Relaxed structures: Fm-3m Xe(110) on Pn-3m Cu2O(110)

1 cell of Xe(110) on 1 of Cu2O(110), with [1-10] along [001]; the film is strained by −2.0% and −2.0% in the plane and +2.0% along its normal. The learned potential PET-MAD placed the film on the substrate, for up to three pairs of terminations. DFT then relaxed up to 6 Å on each side of the interface, with the rest of the substrate held and the rest of the film rigid, and the same atoms of each slab alone.

The strained slab of Fm-3m Xe(110) alone (Xe9), relaxed in r2SCAN+rVV10:
9
Lattice="4.2398 0 0 0 5.996 0 0 0 32" pbc="T T F"
Xe 2.62 5.806 6.978
Xe 0.508 2.813 9.293
Xe 2.643 5.81 11.516
Xe 0.521 2.808 13.772
Xe 2.641 5.806 15.98
Xe 0.521 2.808 18.188
Xe 2.623 5.809 20.45
Xe 0.524 2.809 22.697
Xe 2.673 5.798 25.023
